Relaxed structures from a DFT study of a regular Al-O bond near the interface of Al2O3 on Al0.25Ga0.75N(0001)

They can include metastable forms and reference structures, such as a clean host or a free molecule. Learned potentials proposed many of the starting structures, and made any amorphous part.

A reaction's end (Al71FGa56H5N75O79), relaxed in r2SCAN:
287
Lattice="11.4785 0 0 -0.4415 11.47 0 -0.3357 -0.4538 23.5157" pbc="T T T"
N 3.497 0.885 0.028
N 5.578 3.171 0.037
N 8.72 2.395 0.147
N 2.53 3.996 0.123
N 10.947 4.788 0.102
N 7.841 5.488 0.06
N 0.807 10.087 0.072
N 0.359 1.678 0.194
N 4.713 6.281 0.208
N 6.926 8.584 0.19
N 6.539 0.158 0.315
N 1.736 7.075 0.274
N 10.044 7.837 0.326
N 3.954 9.319 0.257
N 9.117 10.919 0.345
Al 5.18 1.454 0.729
Ga 2.182 2.176 0.722
Ga 10.474 3.001 0.738
Ga 7.347 3.715 0.68
Ga 4.324 4.454 0.766
Ga 1.216 5.248 0.795
Ga 9.569 5.992 0.798
Ga 6.542 6.754 0.778
Al 3.487 7.565 0.842
Ga 0.357 8.347 0.848
Ga 2.572 10.616 0.758
Ga 10.962 11.336 0.809
Al 8.284 0.717 0.879
Ga 8.671 9.085 0.898
Al 5.67 9.829 0.858
N 5.17 1.387 2.671
N 2.151 2.161 2.696
N 10.512 2.962 2.694
N 7.394 3.719 2.682
N 4.313 4.48 2.725
N 1.236 5.295 2.749
N 6.521 6.79 2.731
N 3.396 7.551 2.729
N 5.66 9.887 2.744
N 2.552 10.662 2.719
N 8.236 0.679 2.757
N 9.608 6.005 2.754
N 0.392 8.299 2.789
N 8.723 9.084 2.812
N 10.948 11.367 2.75
Al 6.5 0.18 3.334
Al 3.442 0.926 3.33
Ga 0.363 1.695 3.346
Ga 8.732 2.471 3.345
Ga 5.637 3.185 3.316
Ga 2.544 3.967 3.334
Ga 7.829 5.493 3.348
Ga 4.752 6.273 3.341
Ga 3.868 9.356 3.337
Ga 10.946 4.738 3.367
Al 1.68 7.035 3.362
Ga 10.065 7.797 3.37
Ga 6.951 8.57 3.394
Ga 0.808 10.108 3.387
Ga 9.16 10.886 3.38
N 6.519 0.176 5.233
N 3.403 0.888 5.248
N 0.311 1.718 5.305
N 8.782 2.47 5.305
N 5.643 3.203 5.276
N 2.541 3.964 5.289
N 10.924 4.696 5.327
N 7.807 5.535 5.302
N 4.797 6.302 5.298
N 1.663 7.023 5.258
N 10.029 7.828 5.32
N 6.988 8.551 5.342
N 3.839 9.378 5.29
N 0.824 10.118 5.333
N 9.167 10.832 5.332
Ga 11.383 -0.088 5.939
Ga 8.284 0.675 5.914
Ga 5.171 1.42 5.899
Ga 2.097 2.18 5.938
Al 10.501 2.951 5.937
Ga 7.414 3.725 5.908
Ga 4.318 4.497 5.876
Ga 1.218 5.242 5.932
Ga 9.602 6.014 5.904
Al 6.53 6.798 5.897
Ga 3.429 7.566 5.889
Ga 0.342 8.314 5.91
Al 8.731 9.079 5.914
Ga 5.638 9.861 5.888
Al 2.55 10.623 5.91
N 10.495 2.899 7.848
N 4.269 4.485 7.817
N 9.612 5.998 7.845
N 6.534 6.802 7.787
N 3.437 7.604 7.839
N 8.748 9.095 7.81
N 5.598 9.873 7.829
N 2.568 10.593 7.815
N -0.066 -0.055 7.893
N 8.286 0.704 7.873
N 5.153 1.435 7.857
N 2.06 2.212 7.924
N 7.436 3.693 7.862
N 1.248 5.211 7.905
N 0.34 8.298 7.855
Ga 5.627 3.231 8.428
Ga 4.762 6.284 8.394
Ga 6.96 8.616 8.429
Al 3.879 9.358 8.415
Ga 6.508 0.182 8.486
Ga 3.391 0.903 8.512
Al 0.322 1.679 8.527
Al 8.746 2.445 8.456
Al 2.572 3.962 8.463
Ga 10.905 4.713 8.494
Ga 7.838 5.517 8.46
Ga 1.678 7.04 8.466
Ga 10.046 7.781 8.475
Ga 0.788 10.081 8.487
Ga 9.193 10.88 8.488
N 8.771 2.47 10.342
N 4.776 6.26 10.321
N 3.902 9.378 10.294
N 6.471 0.202 10.445
N 5.598 3.27 10.365
N 2.652 3.975 10.368
N 7.805 5.536 10.411
N 1.7 7.024 10.433
N 10.038 7.749 10.414
N 6.931 8.704 10.366
N 0.824 10.025 10.441
N 9.217 10.883 10.436
N 3.356 0.843 10.531
N 0.288 1.674 10.471
N 10.874 4.697 10.467
Ga 7.399 3.715 10.916
Ga 1.235 5.202 10.876
Ga 6.504 6.872 10.948
Ga 3.507 7.575 10.903
Ga 5.139 1.504 11.002
Ga 2.057 2.23 11.037
Al 10.454 2.931 11.037
Al 4.374 4.553 10.984
Ga 8.743 9.105 10.974
Al 5.598 9.92 11.007
Al 2.552 10.496 10.975
Ga 8.287 0.683 11.056
Ga 0.319 8.234 11.078
Ga -0.053 -0.188 11.186
Ga 9.534 6.009 11.169
H 8.316 0.709 12.592
O 1.157 5.046 12.704
O 6.554 7.383 12.713
O 4.791 2.044 12.803
O 7.329 3.391 12.757
O 4.706 4.799 12.757
O 3.821 7.571 12.754
O 9.032 8.95 12.797
O 5.328 10.014 12.764
O 2.654 10.07 12.751
O 1.842 2.554 12.917
O 10.394 2.997 12.862
O 0.169 7.824 12.929
H 2.803 9.105 12.869
O 8.964 6.102 12.999
O -0.238 10.742 12.98
Al 8.124 7.643 13.543
Al 5.681 3.409 13.628
Al 8.76 2.865 13.738
Al 0.495 3.624 13.662
Al 5.325 8.372 13.713
Al 3.302 2.174 13.829
Al 3.957 6.105 13.778
Al 0.807 6.411 13.768
Al 10.523 9.129 13.925
Al 4.075 10.82 13.892
O 3.036 0.483 14.216
Al 0.991 11.043 14.368
O 8.656 1.304 14.638
O -0.372 5.349 14.579
O 2.381 6.235 14.642
O 4.099 3.477 14.812
Al 9.317 5.712 14.798
O 6.949 8.578 14.755
O 5.077 6.828 14.894
O 4.241 9.361 14.896
O 5.442 0.47 14.984
O 9.581 7.603 14.956
O 0.536 9.381 14.975
O 0.384 0.785 15.136
O 6.651 2.924 15.099
O 9.006 3.959 15.051
O 9.418 10.211 15.086
Al 10.107 0.452 15.303
O 0.821 3.336 15.398
Al 7.039 1.129 15.482
O 7.49 5.854 15.512
Al 7.985 9.553 15.85
Al 6.497 7.243 16.006
Al 7.482 4.147 16.183
Al -0.126 4.74 16.324
F 1.812 10.858 16.259
Al 2.33 6.401 16.425
O 7.251 11.023 16.435
Al 4.312 3.85 16.547
Al 4.715 0.755 16.619
Al 0.511 1.936 16.602
Al 4.035 9.052 16.59
O 2.508 8.151 16.738
Al 1.042 9.304 16.724
O 10.26 1.29 16.828
O 9.735 5.714 16.786
O 0.729 6.125 16.891
Al 9.697 7.512 16.898
O 8.005 8.175 16.97
O 3.803 2.21 17.106
O 6.277 1.415 17.163
O 5.897 4.404 17.205
O 3.258 5.125 17.248
O 5.314 7.942 17.229
O 10.851 8.841 17.3
O 4.121 10.644 17.419
O -0.228 3.419 17.557
O 8.478 3.725 17.666
Al 7.237 0.267 18.01
Al 9.592 2.412 18.002
O 1.496 1.392 18.091
Al 9.077 5.281 18.542
O 1.603 9.789 18.485
O 8.512 1.129 18.734
Al 3.226 2.232 18.816
O 9.742 7.121 18.834
Al 5.881 4.532 19.026
Al 5.088 7.571 18.954
Al 10.327 9.242 18.967
Al 1.564 -0.084 19.142
O 2.112 3.629 19.193
Al 2.928 5.24 19.233
O 8.715 10.027 19.203
O 5.961 10.712 19.179
O -0.599 10.95 19.209
Al 0.293 3.374 19.334
O 4.651 5.908 19.286
O 3.779 8.71 19.327
Al 4.133 10.549 19.305
O 1.691 6.569 19.359
O 3.432 0.527 19.482
O 10.564 2.091 19.516
O 4.779 3.177 19.507
O 10.637 4.849 19.494
Al 1.953 8.364 19.547
Al 9.888 0.414 19.604
O 7.515 5.131 19.558
Al -0.178 6.58 19.687
Al 7.16 9.57 19.74
O 6.523 7.988 19.811
O 0.108 8.419 19.985
O 1.595 -0.334 21.059
O 6.705 1.979 21.215
O 0.557 3.539 21.214
O 3.045 5.044 21.174
O 3.993 10.529 21.23
O 9.311 0.523 21.319
O 3.398 2.208 21.428
Al 5.22 2.844 21.4
O 5.788 4.662 21.415
O 2.049 8.577 21.369
O 8.924 3.759 21.461
Al 7.585 5.038 21.497
O 10.82 6.283 21.456
O 7.264 9.647 21.509
Al 3.186 0.381 21.578
O 8.03 6.827 21.605
O 4.838 7.54 21.607
O 10.028 9.2 21.646
Al 0.478 9.513 21.638
Al 10.586 4.462 21.694
Al 8.326 2.03 21.765
Al 2.24 3.565 21.76
Al 6.636 7.973 21.764
Al 4.471 5.799 21.858
Al 3.677 8.902 21.906
Al 9.637 7.457 22.014
Al 8.758 10.391 22.046
H 0.02 1.196 22.688
H 6.228 -0.311 22.805
H 1.365 6.646 22.768

A reaction's end (Al71FGa56H5N75O79), relaxed in r2SCAN:
287
Lattice="11.4785 0 0 -0.4415 11.47 0 -0.3357 -0.4538 23.5157" pbc="T T T"
N 3.492 0.879 0.014
N 5.58 3.172 0.034
N 8.724 2.392 0.146
N 2.531 3.989 0.119
N 10.951 4.791 0.108
N 7.847 5.49 0.065
N 0.804 10.088 0.058
N 0.356 1.678 0.192
N 4.717 6.284 0.19
N 6.927 8.589 0.184
N 6.538 0.16 0.312
N 1.739 7.076 0.268
N 10.048 7.838 0.317
N 3.954 9.325 0.251
N 9.117 10.915 0.329
Al 5.174 1.453 0.721
Ga 2.182 2.171 0.719
Ga 10.475 3.003 0.741
Ga 7.35 3.714 0.679
Ga 4.323 4.46 0.755
Ga 1.222 5.248 0.794
Ga 9.575 5.997 0.802
Ga 6.541 6.758 0.773
Al 3.491 7.568 0.831
Ga 0.359 8.349 0.843
Ga 2.568 10.617 0.754
Ga 10.959 11.335 0.801
Al 8.284 0.714 0.875
Ga 8.672 9.084 0.894
Al 5.669 9.832 0.855
N 5.166 1.391 2.668
N 2.148 2.165 2.696
N 10.511 2.967 2.697
N 7.393 3.723 2.682
N 4.311 4.487 2.718
N 1.235 5.302 2.749
N 6.518 6.796 2.73
N 3.394 7.557 2.722
N 5.657 9.891 2.743
N 2.548 10.667 2.717
N 10.945 11.37 2.746
N 8.235 0.681 2.755
N 9.608 6.011 2.758
N 0.39 8.305 2.786
N 8.721 9.088 2.812
Al 6.497 0.183 3.333
Al 3.438 0.93 3.33
Ga 0.36 1.698 3.347
Ga 8.731 2.473 3.345
Ga 5.633 3.192 3.312
Ga 2.543 3.973 3.333
Ga 7.827 5.499 3.347
Ga 4.746 6.28 3.341
Ga 3.864 9.361 3.336
Ga 10.946 4.744 3.369
Al 1.679 7.042 3.363
Ga 10.066 7.804 3.373
Ga 6.947 8.577 3.396
Ga 0.805 10.114 3.388
Ga 9.158 10.89 3.384
N 6.513 0.18 5.236
N 3.397 0.899 5.251
N 0.306 1.724 5.308
N 8.778 2.475 5.308
N 5.637 3.214 5.274
N 2.536 3.976 5.288
N 10.921 4.704 5.33
N 7.804 5.543 5.303
N 4.785 6.313 5.3
N 1.657 7.036 5.263
N 10.027 7.838 5.327
N 6.979 8.562 5.35
N 3.83 9.389 5.29
N 0.819 10.129 5.337
N 9.164 10.84 5.34
Ga 11.382 -0.079 5.949
Ga 8.276 0.681 5.918
Ga 5.168 1.431 5.896
Ga 2.091 2.195 5.94
Al 10.498 2.959 5.941
Ga 7.408 3.732 5.907
Ga 4.31 4.506 5.882
Ga 1.215 5.255 5.937
Ga 9.6 6.022 5.905
Al 6.52 6.803 5.894
Ga 3.421 7.582 5.901
Ga 0.34 8.328 5.923
Al 8.725 9.086 5.917
Ga 5.621 9.87 5.903
Al 2.544 10.635 5.918
N 4.257 4.497 7.827
N 9.611 6.009 7.849
N 6.519 6.803 7.781
N 8.737 9.101 7.816
N 2.559 10.616 7.823
N -0.068 -0.043 7.91
N 8.273 0.709 7.882
N 5.152 1.449 7.85
N 2.049 2.237 7.925
N 10.492 2.908 7.856
N 7.432 3.699 7.862
N 1.243 5.232 7.912
N 3.422 7.63 7.854
N 0.338 8.324 7.874
N 5.568 9.881 7.854
Ga 5.62 3.24 8.43
Ga 7.832 5.524 8.45
Ga 4.741 6.303 8.4
Ga 6.939 8.614 8.411
Ga 6.489 0.194 8.5
Ga 3.387 0.933 8.508
Al 0.322 1.694 8.538
Al 8.743 2.452 8.458
Al 2.557 3.983 8.482
Ga 10.907 4.725 8.502
Ga 1.67 7.057 8.49
Ga 10.046 7.791 8.478
Al 3.841 9.379 8.467
Ga 0.798 10.105 8.52
Ga 9.185 10.89 8.482
N 8.774 2.468 10.345
N 4.741 6.287 10.319
N 6.899 8.685 10.344
N 5.598 3.279 10.368
N 2.631 4.008 10.399
N 7.801 5.539 10.397
N 10.038 7.762 10.423
N 3.833 9.414 10.371
N 9.204 10.881 10.436
N 6.443 0.203 10.473
N 3.357 0.913 10.486
N 0.293 1.685 10.497
N 10.876 4.705 10.475
N 1.677 7.05 10.454
N 0.84 10.065 10.491
Ga 7.402 3.72 10.906
Ga 1.222 5.242 10.937
Ga 6.478 6.852 10.931
Ga 8.701 9.094 10.917
Ga 5.114 1.532 11.036
Al 10.456 2.944 11.046
Al 4.373 4.572 10.975
Ga 3.469 7.591 10.991
Al 5.576 9.896 10.981
Ga 8.27 0.686 11.056
Ga 2.068 2.26 11.067
Ga 0.322 8.268 11.093
Al 2.545 10.618 11.098
Ga -0.07 -0.18 11.172
Ga 9.531 6.007 11.158
H 8.311 0.68 12.589
O 7.359 3.378 12.746
O 4.753 4.771 12.723
O 6.524 7.284 12.709
O 5.316 9.842 12.724
O 1.132 5.157 12.768
O 3.785 7.42 12.811
O 8.901 8.941 12.751
O 4.744 2.075 12.86
O 10.414 3.023 12.867
O 2.604 10.828 12.903
O 1.858 2.521 12.985
O 8.979 6.073 12.983
O 0.149 7.957 12.979
O -0.234 10.704 13.021
Al 8.069 7.579 13.537
Al 5.728 3.428 13.613
Al 8.785 2.853 13.736
Al 0.483 3.713 13.695
Al 5.256 8.223 13.697
Al 10.376 9.155 13.743
Al 4.195 10.714 13.807
Al 3.945 5.947 13.852
Al 3.325 2.318 13.975
Al 0.799 6.542 13.954
Al 1.644 -0.116 14.142
O 8.7 1.272 14.598
O -0.369 5.34 14.635
O 2.401 6.083 14.745
O 6.904 8.54 14.743
O 5.558 0.353 14.803
O 4.164 3.679 14.841
Al 9.315 5.69 14.794
H 2.078 9.375 14.848
O 5.078 6.752 14.922
O 9.463 7.596 14.914
O 4.137 9.275 14.856
O 3.105 0.868 14.963
O 0.419 0.769 15.074
O 6.672 2.899 15.085
O 9.024 3.934 15.061
O 9.511 10.146 15.058
Al 10.15 0.415 15.262
O 1.425 9.95 15.29
Al 7.053 1.071 15.412
O 0.835 3.33 15.404
F 0.535 7.717 15.373
O 7.498 5.821 15.505
Al 8.007 9.497 15.795
Al 6.491 7.207 16.01
Al 7.505 4.116 16.192
Al 4.514 0.756 16.333
Al -0.132 4.688 16.366
O 7.325 10.994 16.371
Al 2.339 6.252 16.511
Al 0.543 1.901 16.556
Al 4.402 3.871 16.607
Al 4.031 9.003 16.584
O 10.296 1.226 16.791
O 9.75 5.707 16.789
O 2.581 7.992 16.842
Al 1.018 8.946 16.767
Al 9.634 7.484 16.898
O 6.176 1.305 17.012
O 7.976 8.159 16.968
O 3.858 2.273 17.122
O 0.808 5.885 17.155
O 5.33 7.939 17.232
O 5.973 4.416 17.257
O 10.787 8.819 17.262
O 3.969 10.655 17.282
O 3.344 5.083 17.358
O -0.242 3.341 17.556
O 8.512 3.695 17.666
Al 7.193 0.257 17.905
O 1.536 1.294 17.962
Al 9.614 2.357 17.961
O 1.572 9.749 18.349
Al 9.091 5.244 18.556
O 8.488 1.088 18.659
Al 3.271 2.221 18.792
O 9.75 7.113 18.835
Al 5.081 7.575 18.957
Al 10.299 9.204 18.966
Al 1.544 -0.121 19.066
Al 5.905 4.543 19.083
O 5.924 10.687 19.068
O 2.102 3.561 19.216
O 8.697 10.006 19.204
Al 4.11 10.571 19.212
O -0.616 10.913 19.179
Al 0.276 3.345 19.338
Al 2.944 5.191 19.264
O 3.773 8.74 19.285
O 3.411 0.511 19.45
O 4.671 5.918 19.352
O 1.739 6.557 19.438
O 10.56 2.039 19.499
O 4.789 3.185 19.529
O 10.645 4.824 19.492
Al 1.972 8.356 19.538
Al 9.857 0.371 19.568
O 7.55 5.122 19.578
Al -0.143 6.548 19.663
Al 7.125 9.589 19.72
O 6.518 7.995 19.806
O 0.13 8.409 19.943
O 1.595 -0.356 21.005
O 6.711 1.972 21.216
O 0.545 3.511 21.221
O 3.062 4.998 21.183
O 4.005 10.538 21.195
O 9.295 0.511 21.293
O 3.408 2.182 21.428
Al 5.224 2.835 21.412
O 5.81 4.66 21.412
O 10.826 6.275 21.44
O 2.059 8.597 21.355
Al 3.185 0.364 21.546
O 8.934 3.751 21.471
Al 7.602 5.038 21.514
O 7.239 9.668 21.492
O 8.029 6.835 21.606
O 4.833 7.555 21.6
O 10.029 9.19 21.615
Al 0.48 9.514 21.62
Al 10.593 4.456 21.703
Al 8.332 2.022 21.762
Al 2.238 3.529 21.752
Al 4.481 5.802 21.831
Al 6.634 7.983 21.754
Al 3.685 8.924 21.899
Al 9.644 7.448 22.002
Al 8.751 10.382 22.027
H 0.015 1.202 22.686
H 6.228 -0.31 22.802
H 1.365 6.643 22.762

A reaction's end (Al71FGa56H5N75O79), relaxed in r2SCAN:
287
Lattice="11.4785 0 0 -0.4415 11.47 0 -0.3357 -0.4538 23.5157" pbc="T T T"
N 3.484 0.881 0.011
N 5.57 3.173 0.038
N 2.522 3.995 0.117
N 10.943 4.787 0.103
N 7.837 5.49 0.066
N 0.787 10.087 0.056
N 0.35 1.678 0.188
N 8.717 2.395 0.151
N 4.704 6.289 0.191
N 6.912 8.59 0.182
N 6.53 0.163 0.31
N 1.73 7.08 0.268
N 10.033 7.84 0.322
N 3.942 9.33 0.253
N 9.103 10.916 0.323
Al 5.169 1.454 0.721
Ga 2.175 2.175 0.716
Ga 10.47 3.004 0.74
Ga 7.345 3.716 0.684
Ga 4.316 4.465 0.755
Ga 1.212 5.253 0.79
Ga 9.569 5.995 0.802
Ga 6.532 6.76 0.771
Al 3.483 7.572 0.835
Ga 0.347 8.348 0.843
Ga 2.556 10.621 0.752
Ga 10.945 11.338 0.794
Al 8.278 0.718 0.876
Ga 8.661 9.088 0.895
Al 5.662 9.837 0.854
N 5.175 1.396 2.664
N 2.155 2.173 2.691
N 10.518 2.974 2.693
N 7.403 3.73 2.68
N 4.319 4.497 2.713
N 1.24 5.312 2.743
N 6.528 6.803 2.726
N 3.401 7.564 2.722
N 5.666 9.897 2.739
N 2.554 10.674 2.713
N 10.95 11.374 2.737
N 8.245 0.686 2.752
N 9.617 6.018 2.755
N 0.396 8.312 2.782
N 8.729 9.095 2.809
Al 6.51 0.188 3.328
Al 3.447 0.938 3.324
Ga 0.366 1.702 3.336
Ga 8.74 2.478 3.343
Ga 5.643 3.201 3.303
Ga 2.551 3.986 3.321
Ga 7.838 5.508 3.346
Ga 4.758 6.29 3.338
Ga 3.874 9.37 3.334
Ga 10.955 4.751 3.367
Al 1.686 7.052 3.36
Ga 10.075 7.811 3.373
Ga 6.959 8.583 3.396
Ga 0.811 10.12 3.384
Ga 9.168 10.895 3.384
N 6.545 0.188 5.225
N 3.422 0.912 5.242
N 0.321 1.732 5.292
N 8.8 2.483 5.302
N 5.663 3.231 5.259
N 2.558 3.999 5.272
N 10.944 4.716 5.328
N 7.832 5.557 5.299
N 4.816 6.328 5.294
N 1.679 7.051 5.257
N 10.056 7.851 5.325
N 7.013 8.571 5.346
N 3.861 9.399 5.286
N 0.844 10.139 5.332
N 9.191 10.848 5.338
Ga -0.071 -0.07 5.948
Ga 8.307 0.688 5.921
Ga 5.205 1.444 5.87
Ga 2.104 2.217 5.904
Al 10.52 2.97 5.933
Ga 7.437 3.746 5.896
Ga 4.336 4.521 5.866
Ga 1.237 5.274 5.934
Ga 9.627 6.039 5.909
Al 6.553 6.817 5.896
Ga 3.446 7.59 5.893
Ga 0.367 8.341 5.928
Al 8.759 9.097 5.926
Ga 5.66 9.878 5.895
Al 2.572 10.643 5.906
N 5.212 1.469 7.817
N 10.521 2.921 7.844
N 7.475 3.718 7.847
N 4.296 4.517 7.807
N 6.57 6.822 7.784
N 3.462 7.635 7.841
N 8.796 9.114 7.824
N 5.633 9.889 7.841
N 2.608 10.627 7.81
N -0.024 -0.033 7.908
N 8.321 0.714 7.885
N 2.064 2.274 7.87
N 1.275 5.26 7.908
N 9.655 6.034 7.851
N 0.384 8.341 7.88
Ga 3.421 0.988 8.402
Al 8.776 2.464 8.45
Ga 5.664 3.266 8.399
Al 2.593 4.005 8.449
Ga 7.881 5.537 8.45
Ga 4.791 6.32 8.392
Ga 7.007 8.631 8.433
Al 3.91 9.38 8.428
Ga 6.535 0.201 8.493
Al 0.355 1.71 8.524
Ga 10.938 4.736 8.491
Ga 1.714 7.08 8.505
Ga 10.1 7.809 8.51
Ga 0.842 10.119 8.522
Ga 9.238 10.897 8.511
N 3.395 1.015 10.328
N 8.801 2.483 10.334
N 5.645 3.319 10.336
N 4.812 6.307 10.309
N 3.935 9.41 10.318
N 2.675 4.035 10.358
N 7.872 5.544 10.397
N 7 8.705 10.367
N 6.49 0.217 10.473
N 0.327 1.703 10.475
N 10.914 4.706 10.46
N 1.74 7.067 10.483
N 10.128 7.777 10.46
N 0.941 10.089 10.507
N 9.282 10.896 10.468
Ga 5.157 1.575 10.935
Ga 7.44 3.738 10.911
Al 4.407 4.595 10.948
Ga 1.261 5.241 10.888
Ga 6.559 6.865 10.925
Al 2.69 10.698 10.88
Ga 2.095 2.297 11.024
Al 10.481 2.945 11.034
Ga 3.547 7.612 10.987
Ga 8.805 9.115 11.01
Al 5.655 9.897 11.008
Ga 8.327 0.7 11.054
Ga 0.022 -0.158 11.225
Ga 9.596 6.016 11.17
Ga 0.401 8.296 11.177
O 3.315 11.202 12.489
H 3.97 0.688 12.579
H 8.381 0.73 12.589
O 7.304 3.346 12.74
O 4.744 4.777 12.699
O 1.137 5.04 12.712
O 6.706 7.215 12.705
O 5.483 9.728 12.746
O 4.605 2.126 12.815
O 3.928 7.448 12.797
O 9.126 8.935 12.829
O 1.807 2.513 12.934
O 10.374 2.987 12.858
O 9.093 6.06 13.016
O -0.09 10.711 13.023
O 0.265 7.902 13.078
Al 5.647 3.421 13.598
Al 8.247 7.592 13.553
Al 8.733 2.819 13.725
Al 0.453 3.621 13.677
Al 5.469 8.13 13.696
Al 3.976 5.972 13.817
Al 0.821 6.39 13.807
Al 4.267 10.471 13.867
Al 3.177 2.334 14.034
Al 10.574 9.187 14.018
F 2.511 10.031 14.276
Al 1.055 11.132 14.456
O 8.578 1.268 14.633
O -0.354 5.295 14.608
O 2.397 6.181 14.659
O 7.061 8.417 14.74
O 5.396 0.37 14.78
O 4.069 3.694 14.831
Al 9.341 5.646 14.834
O 5.162 6.618 14.909
O 9.637 7.554 15.015
O 4.628 9.154 14.977
O 0.288 0.812 15.089
O 2.896 0.91 15.051
O 6.575 2.91 15.081
O 8.993 3.894 15.056
O 9.363 10.193 15.095
Al 10.032 0.435 15.314
O 0.431 9.642 15.302
Al 6.918 1.058 15.403
O 0.876 3.338 15.403
O 7.558 5.802 15.572
Al 7.94 9.503 15.852
Al 6.508 7.161 16.035
Al 7.459 4.097 16.184
Al 4.381 0.771 16.319
Al -0.089 4.737 16.36
Al 2.357 6.378 16.421
O 7.17 10.972 16.39
Al 0.491 1.919 16.559
Al 4.32 3.909 16.59
Al 4.054 8.998 16.58
O 2.497 8.131 16.692
O 10.221 1.276 16.822
O 9.767 5.658 16.843
O 0.734 6.18 16.861
Al 9.613 7.442 16.934
Al 0.914 9.042 16.854
O 6.06 1.315 17.006
O 7.957 8.142 17.011
O 3.776 2.315 17.137
O 5.903 4.426 17.248
O 3.243 5.149 17.321
O 5.287 7.851 17.252
O 3.869 10.654 17.261
O 10.744 8.722 17.41
O -0.223 3.397 17.555
O 8.442 3.699 17.681
Al 7.086 0.281 17.908
O 1.441 1.29 17.985
Al 9.534 2.374 17.981
O 1.529 9.776 18.406
Al 9.057 5.23 18.581
O 8.402 1.089 18.663
Al 3.285 2.244 18.834
O 9.669 7.054 18.919
Al 5.044 7.548 18.974
Al 1.471 -0.095 19.109
Al 5.873 4.527 19.07
Al 10.216 9.186 19.054
O 5.832 10.686 19.061
O 2.088 3.573 19.216
O 3.71 8.705 19.248
O 8.623 10.017 19.219
Al 4.018 10.554 19.187
O -0.68 10.9 19.227
Al 0.256 3.317 19.336
Al 2.889 5.214 19.253
O 4.622 5.89 19.356
O 1.649 6.548 19.367
O 3.361 0.525 19.455
O 10.493 2.047 19.486
O 4.789 3.163 19.544
O 10.63 4.803 19.521
Al 9.785 0.371 19.558
O 7.503 5.105 19.594
Al 1.915 8.345 19.557
Al -0.216 6.547 19.716
Al 7.044 9.611 19.727
O 6.474 8.003 19.817
O 0.086 8.399 19.995
O 1.559 -0.353 21.027
O 6.689 1.961 21.232
O 0.523 3.472 21.222
O 3.003 5.029 21.182
O 3.949 10.519 21.173
O 9.258 0.514 21.292
O 3.387 2.19 21.426
Al 5.212 2.833 21.436
O 5.771 4.655 21.435
O 2.03 8.575 21.362
Al 3.16 0.367 21.546
O 8.906 3.749 21.474
Al 7.568 5.034 21.522
O 10.796 6.261 21.474
O 7.178 9.684 21.499
O 7.992 6.833 21.61
O 4.797 7.552 21.593
O 9.971 9.184 21.603
Al 0.449 9.508 21.631
Al 10.572 4.436 21.697
Al 8.311 2.023 21.77
Al 2.215 3.536 21.753
Al 4.444 5.8 21.833
Al 6.602 7.986 21.755
Al 3.654 8.919 21.906
Al 9.604 7.441 22.011
Al 8.704 10.385 22.022
H 0.011 1.205 22.682
H 6.228 -0.306 22.8
H 1.361 6.65 22.763
